Relaxed surfaces of Zr3C2O2 (R-3m)

Miller indices refer to the conventional cell with roughly a = 3.4 Å, c = 26.7 Å. A slab's termination, or an adsorbate's site, needn't be the most stable one. Unless it was free, the lattice is the bulk crystal's, which may come from another functional.

A (01-18) slab (8 C, 8 O and 12 Zr atoms), relaxed in r2SCAN:
28
Lattice="3.3863 0 0 0 11.7166 0 0 0 22.3121" pbc="T T F"
O 1.693 3.306 7.54
Zr 0 4.665 7.696
O 1.693 0.51 7.893
C 1.693 6.187 7.895
Zr 0 7.861 8.106
C 1.693 9.374 8.223
Zr 0 11.149 8.325
Zr 1.693 2.458 9.395
O 0 1.269 9.709
C 0 4.225 9.831
Zr 1.693 5.917 10.178
C 0 7.573 10.346
O 0 10.563 10.275
Zr 1.693 9.214 10.534
Zr 0 0.517 11.778
C 1.693 2.158 11.966
O 1.693 10.886 12.037
Zr 0 3.814 12.134
C 1.693 5.507 12.481
O 1.693 8.463 12.604
Zr 0 7.274 12.918
Zr 1.693 10.299 13.987
C 0 0.357 14.09
Zr 1.693 1.871 14.206
C 0 3.545 14.417
O 0 9.222 14.419
Zr 1.693 5.066 14.617
O 0 6.426 14.772

A (01-18) slab with F added as an adsorbate (16 C, 1 F, 16 O and 24 Zr atoms), relaxed in r2SCAN with the first 28 atoms held:
57
Lattice="6.7726 0 0 0 11.7166 0 0 0 22.3121" pbc="T T F"
O 1.693 3.306 6.29
O 5.079 3.306 6.29
Zr 0 4.665 6.446
Zr 3.386 4.665 6.446
O 1.693 0.51 6.643
O 5.079 0.51 6.643
C 1.693 6.187 6.645
C 5.079 6.187 6.645
Zr 0 7.861 6.856
Zr 3.386 7.861 6.856
C 1.693 9.374 6.973
C 5.079 9.374 6.973
Zr 0 11.149 7.075
Zr 3.386 11.149 7.075
Zr 1.693 2.458 8.145
Zr 5.079 2.458 8.145
O 0 1.269 8.459
O 3.386 1.269 8.459
C 0 4.225 8.581
C 3.386 4.225 8.581
Zr 1.693 5.917 8.928
Zr 5.079 5.917 8.928
O 0 10.563 9.025
O 3.386 10.563 9.025
C 0 7.573 9.096
C 3.386 7.573 9.096
Zr 1.693 9.214 9.284
Zr 5.079 9.214 9.284
Zr 3.392 0.526 10.529
Zr 6.767 0.526 10.529
C 1.693 2.168 10.725
C 5.079 2.151 10.711
O 1.693 10.886 10.795
O 5.079 10.879 10.798
Zr 0.023 3.842 10.903
Zr 3.363 3.842 10.903
C 1.693 5.518 11.179
C 5.079 5.494 11.226
O 5.079 8.441 11.353
O 1.693 8.458 11.352
Zr 0.016 7.233 11.634
Zr 3.371 7.233 11.634
Zr 1.693 10.287 12.749
Zr 5.079 10.275 12.749
C 0.003 0.366 12.847
C 3.383 0.366 12.847
Zr 1.693 1.876 12.974
Zr 5.079 1.891 12.965
C 3.401 3.507 13.168
C 6.758 3.507 13.168
O 0.002 9.23 13.172
O 3.385 9.23 13.172
Zr 5.079 5.08 13.397
O 3.406 6.388 13.496
O 6.752 6.388 13.496
Zr 1.693 5.066 13.638
F 1.693 5.04 15.585

A (01-18) slab with F added as an adsorbate (16 C, 1 F, 16 O and 24 Zr atoms), relaxed in r2SCAN with the first 28 atoms held:
57
Lattice="6.7726 0 0 0 11.7166 0 0 0 22.3121" pbc="T T F"
O 1.693 3.306 6.29
O 5.079 3.306 6.29
Zr 0 4.665 6.446
Zr 3.386 4.665 6.446
O 1.693 0.51 6.643
O 5.079 0.51 6.643
C 1.693 6.187 6.645
C 5.079 6.187 6.645
Zr 0 7.861 6.856
Zr 3.386 7.861 6.856
C 1.693 9.374 6.973
C 5.079 9.374 6.973
Zr 0 11.149 7.075
Zr 3.386 11.149 7.075
Zr 1.693 2.458 8.145
Zr 5.079 2.458 8.145
O 0 1.269 8.459
O 3.386 1.269 8.459
C 0 4.225 8.581
C 3.386 4.225 8.581
Zr 1.693 5.917 8.928
Zr 5.079 5.917 8.928
O 0 10.563 9.025
O 3.386 10.563 9.025
C 0 7.573 9.096
C 3.386 7.573 9.096
Zr 1.693 9.214 9.284
Zr 5.079 9.214 9.284
Zr 0.009 0.531 10.537
Zr 3.377 0.531 10.537
C 5.079 2.135 10.682
C 1.693 2.162 10.715
O 1.693 10.885 10.805
O 5.079 10.88 10.805
Zr 0.029 3.818 10.883
Zr 3.358 3.818 10.883
C 1.693 5.487 11.215
C 5.079 5.546 11.208
O 1.693 8.454 11.358
O 5.079 8.451 11.361
Zr 0.008 7.245 11.654
Zr 3.378 7.245 11.654
Zr 1.693 10.303 12.757
Zr 5.079 10.292 12.75
C 0.025 0.38 12.866
C 3.361 0.38 12.866
Zr 5.079 1.909 12.93
Zr 1.693 1.9 13.1
C 3.503 3.544 13.052
C 6.656 3.544 13.052
O 3.389 9.233 13.179
O 6.769 9.233 13.179
Zr 5.079 5.065 13.348
Zr 1.693 4.99 13.504
O 0.06 6.376 13.525
O 3.326 6.376 13.525
F 1.693 3.331 14.905
